Relaxed structures: Fdd2 Ba3P4(100) on P63/mmc MoSe2(0001)

2 cells of Ba3P4(100) on 12 of MoSe2(0001), with [011] along [11-20]; the film is strained by +4.9% and −3.7% in the plane and −0.3% along its normal. The learned potential PET-MAD placed the film on the substrate, for up to three pairs of terminations. DFT then relaxed up to 6 Å on each side of the interface, with the rest of the substrate held and the rest of the film rigid, and the same atoms of each slab alone.

The interface (36 Ba, 48 Mo, 48 P and 96 Se atoms), relaxed in r2SCAN+rVV10:
228
Lattice="-9.9299 0 0 3.31 -11.466 0 0 0 60.48" pbc="T T F"
Se -4.96 -10.511 6.687
Se -1.65 -10.511 6.687
Se 1.66 -10.511 6.687
Se -6.615 -7.644 6.687
Se -3.305 -7.644 6.687
Se 0.005 -7.644 6.687
Se -8.27 -4.778 6.687
Se -4.96 -4.778 6.687
Se -1.65 -4.778 6.687
Se -6.615 -1.911 6.687
Se -3.305 -1.911 6.687
Se 0.005 -1.911 6.687
Mo -6.617 -9.556 8.342
Mo -3.307 -9.556 8.342
Mo 0.003 -9.556 8.342
Mo -4.962 -6.689 8.342
Mo -1.652 -6.689 8.342
Mo 1.658 -6.689 8.342
Mo -6.617 -3.823 8.342
Mo -3.307 -3.823 8.342
Mo 0.003 -3.823 8.342
Mo -8.272 -0.956 8.342
Mo -4.962 -0.956 8.342
Mo -1.652 -0.956 8.342
Se -4.962 -10.512 9.991
Se -1.653 -10.512 9.991
Se 1.657 -10.512 9.991
Se -6.618 -7.646 9.991
Se -3.308 -7.646 9.991
Se 0.002 -7.646 9.991
Se -8.273 -4.779 9.991
Se -4.962 -4.779 9.991
Se -1.653 -4.779 9.991
Se -6.617 -1.913 9.991
Se -3.307 -1.913 9.991
Se 0.002 -1.913 9.991
Se -6.62 -9.555 13.276
Se -3.31 -9.555 13.276
Se 0 -9.555 13.276
Se -4.965 -6.688 13.276
Se -1.655 -6.688 13.276
Se 1.655 -6.688 13.276
Se -6.62 -3.822 13.276
Se -3.31 -3.822 13.276
Se 0 -3.822 13.276
Se -8.275 -0.956 13.276
Se -4.965 -0.956 13.276
Se -1.655 -0.956 13.276
Mo -4.965 -10.51 14.935
Mo -1.655 -10.51 14.935
Mo 1.655 -10.51 14.935
Mo -6.62 -7.644 14.935
Mo -3.31 -7.644 14.935
Mo 0 -7.644 14.935
Mo -8.275 -4.777 14.935
Mo -4.965 -4.777 14.935
Mo -1.655 -4.777 14.935
Mo -6.62 -1.911 14.935
Mo -3.31 -1.911 14.935
Mo 0 -1.911 14.935
Se -6.62 -9.555 16.594
Se -3.31 -9.555 16.594
Se 0 -9.555 16.594
Se -4.965 -6.688 16.594
Se -1.655 -6.688 16.594
Se 1.655 -6.688 16.594
Se -6.62 -3.822 16.594
Se -3.31 -3.822 16.594
Se 0 -3.822 16.594
Se -8.275 -0.956 16.594
Se -4.965 -0.956 16.594
Se -1.655 -0.956 16.594
Se -4.965 -10.51 19.838
Se -1.655 -10.51 19.838
Se 1.655 -10.51 19.838
Se -6.62 -7.644 19.838
Se -3.31 -7.644 19.838
Se 0 -7.644 19.838
Se -8.275 -4.777 19.838
Se -4.965 -4.777 19.838
Se -1.655 -4.777 19.838
Se -6.62 -1.911 19.838
Se -3.31 -1.911 19.838
Se 0 -1.911 19.838
Mo -6.62 -9.555 21.498
Mo -3.31 -9.555 21.498
Mo 0 -9.555 21.498
Mo -4.965 -6.688 21.498
Mo -1.655 -6.688 21.498
Mo 1.655 -6.688 21.498
Mo -6.62 -3.822 21.498
Mo -3.31 -3.822 21.498
Mo 0 -3.822 21.498
Mo -8.275 -0.956 21.498
Mo -4.965 -0.956 21.498
Mo -1.655 -0.956 21.498
Se -4.965 -10.51 23.157
Se -1.655 -10.51 23.157
Se 1.655 -10.51 23.157
Se -6.62 -7.644 23.157
Se -3.31 -7.644 23.157
Se 0 -7.644 23.157
Se -8.275 -4.777 23.157
Se -4.965 -4.777 23.157
Se -1.655 -4.777 23.157
Se -6.62 -1.911 23.157
Se -3.31 -1.911 23.157
Se 0 -1.911 23.157
Se -6.64 -9.511 26.342
Se -3.313 -9.504 26.323
Se -0.01 -9.507 26.333
Se -4.974 -6.626 26.336
Se -1.666 -6.608 26.336
Se 1.623 -6.632 26.318
Se -8.297 -0.919 26.335
Se -6.625 -3.777 26.351
Se -3.309 -3.766 26.359
Se -0.036 -3.767 26.374
Se -4.946 -0.906 26.361
Se -1.665 -0.918 26.353
Mo -4.957 -10.472 27.985
Mo 1.626 -10.477 28.007
Mo -1.664 -10.429 28.003
Mo -6.656 -7.568 27.984
Mo -3.303 -7.592 27.978
Mo -0.025 -7.59 27.98
Mo -8.299 -4.746 28.003
Mo -4.951 -4.723 28.015
Mo -1.692 -4.729 28.044
Mo -3.284 -1.873 28.035
Mo -6.635 -1.845 27.987
Mo -0.017 -1.842 28.028
Se -6.624 -9.487 29.598
Se -4.975 -6.651 29.633
Se 1.627 -6.634 29.647
Se -6.647 -3.775 29.623
Se -4.963 -0.87 29.636
Se -3.328 -9.482 29.663
Se -0.013 -9.488 29.681
Se -1.675 -6.658 29.702
Se -0.006 -3.773 29.693
Se -8.276 -0.897 29.677
Se -1.653 -0.899 29.719
Se -3.318 -3.779 29.751
P -6.866 -5.629 31.958
Ba -5.329 -2.559 32.35
Ba -6.443 -10.831 32.539
P -7.224 -7.707 32.57
Ba -4.188 -7.239 32.851
Ba -1.288 -3.749 33.084
P -3.453 -11.234 33.226
Ba -0.018 -9.377 33.374
P -7.911 -1.611 33.905
P -1.865 -0.958 34.329
P -4.276 -4.585 34.557
P -7.171 -7.991 34.74
Ba -7.426 -4.706 34.652
P -3.006 -9.843 34.811
P 0.101 -1.605 35.135
P 0.883 -7.185 35.672
P -2.633 -5.28 35.825
P -1.266 -10.94 35.901
Ba -3.738 -2.436 36.812
Ba 1.883 -10.204 36.88
Ba -1.905 -8.075 37.006
Ba -7.429 -0.485 36.995
Ba -5.659 -6.436 37.161
Ba 0.151 -4.314 37.178
P -1.133 -10.976 38.155
P -2.788 -5.243 38.155
P -5.19 -9.283 38.388
P -6.845 -3.55 38.388
P -0.226 -9.281 39.285
P -1.881 -3.548 39.285
P -6.1 -10.978 39.52
P -7.755 -5.245 39.52
Ba -3.089 -10.104 40.709
Ba -6.891 -8.103 40.718
Ba -0.869 -6.316 40.655
Ba -4.744 -4.371 40.709
Ba -8.546 -2.37 40.718
Ba -2.524 -0.583 40.655
P -6.189 -10.995 41.849
P -7.844 -5.262 41.849
P -3.744 -7.228 42.108
P -5.399 -1.495 42.108
P 2.051 -10.095 42.96
P 0.396 -4.362 42.96
P -2.047 -8.129 43.213
P -3.702 -2.396 43.213
Ba -1.11 -10.974 44.35
Ba -2.765 -5.241 44.35
Ba -5.005 -9.182 44.409
Ba 1.05 -7.245 44.354
Ba -6.66 -3.449 44.409
Ba -0.605 -1.512 44.354
P -1.96 -8.109 45.543
P -3.615 -2.376 45.543
P -6.017 -6.416 45.776
P -7.672 -0.683 45.776
P -1.053 -6.414 46.673
P -2.708 -0.681 46.673
P -6.928 -8.112 46.909
P -8.583 -2.378 46.909
Ba -0.041 -9.182 48.044
Ba -1.696 -3.449 48.044
Ba -6.064 -10.97 48.107
Ba -3.869 -7.167 48.097
Ba -7.719 -5.237 48.107
Ba -5.524 -1.434 48.097
P -6.957 -8.181 49.193
P -8.612 -2.448 49.193
P -3.143 -9.872 49.835
P -4.798 -4.139 49.835
P 1.346 -7.308 50.428
P -0.309 -1.575 50.428
P -1.292 -10.922 50.531
P -2.947 -5.189 50.531
Ba 1.723 -10.373 51.379
Ba 0.068 -4.64 51.379
Ba -5.567 -6.625 51.579
Ba -7.222 -0.892 51.579
Ba -1.334 -8.293 52.554
Ba -2.989 -2.56 52.554
P -1.421 -11.381 52.854
P -3.076 -5.648 52.854
P 0.319 -10.887 53.956
P -1.336 -5.154 53.956

The strained slab of Fdd2 Ba3P4(100) alone (36 Ba and 48 P atoms), relaxed in r2SCAN+rVV10:
84
Lattice="-9.9299 0 0 3.31 -11.466 0 0 0 36" pbc="T T F"
P -5.671 -7.674 6.596
P -7.405 -8.28 7.627
P -8.442 -2.424 7.789
Ba -7.343 -5.355 8.449
Ba -5.858 -10.894 8.479
Ba -1.315 -3.581 8.831
Ba 0.065 -9.311 8.932
Ba -5.55 -1.554 8.949
Ba -4.137 -7.344 9.111
P -1.946 -0.695 9.549
P -7.1 -8.114 10.012
P -8.479 -2.499 9.975
P -2.959 -10.076 10.098
P -4.477 -4.334 10.079
P 1.123 -7.059 10.937
P -0.415 -1.375 10.951
P -1.331 -10.947 11.336
P -2.844 -5.23 11.309
Ba -3.427 -2.25 12.264
Ba 1.828 -10.014 12.377
Ba -2.014 -8.071 12.437
Ba 0.225 -4.336 12.434
Ba -5.911 -6.182 12.478
Ba -7.532 -0.487 12.501
P -1.212 -10.91 13.622
P -2.867 -5.177 13.622
P -5.27 -9.217 13.855
P -6.925 -3.484 13.855
P -0.306 -9.215 14.752
P -1.961 -3.482 14.752
P -6.18 -10.912 14.987
P -7.835 -5.179 14.987
Ba -0.949 -6.25 16.123
Ba -2.604 -0.517 16.123
Ba -3.168 -10.038 16.176
Ba -6.971 -8.037 16.185
Ba -4.823 -4.305 16.176
Ba -8.626 -2.304 16.185
P -6.269 -10.93 17.317
P -7.924 -5.196 17.317
P -3.824 -7.162 17.575
P -5.479 -1.429 17.575
P 1.971 -10.029 18.427
P 0.316 -4.296 18.427
P -2.127 -8.063 18.681
P -3.782 -2.33 18.681
Ba -1.19 -10.908 19.817
Ba 0.971 -7.179 19.822
Ba -2.845 -5.175 19.817
Ba -0.684 -1.446 19.822
Ba -5.084 -9.116 19.877
Ba -6.739 -3.383 19.877
P -2.04 -8.044 21.011
P -3.695 -2.311 21.011
P -6.097 -6.35 21.244
P -7.752 -0.617 21.244
P -1.133 -6.348 22.141
P -2.788 -0.615 22.141
P -7.008 -8.046 22.376
P -8.663 -2.313 22.376
Ba -0.121 -9.117 23.511
Ba -1.776 -3.384 23.511
Ba -6.144 -10.904 23.574
Ba -3.949 -7.101 23.564
Ba -7.799 -5.171 23.574
Ba -5.604 -1.368 23.564
P -7.036 -8.115 24.66
P -8.691 -2.382 24.66
P -3.222 -9.806 25.302
P -4.877 -4.073 25.302
P 1.266 -7.242 25.895
P -0.389 -1.509 25.895
P -1.372 -10.856 25.998
P -3.027 -5.123 25.998
Ba 1.643 -10.307 26.847
Ba -0.012 -4.574 26.847
Ba -5.647 -6.559 27.047
Ba -7.302 -0.826 27.047
Ba -1.414 -8.227 28.021
Ba -3.069 -2.494 28.021
P -1.5 -11.315 28.322
P -3.155 -5.582 28.322
P 0.239 -10.822 29.424
P -1.416 -5.089 29.424
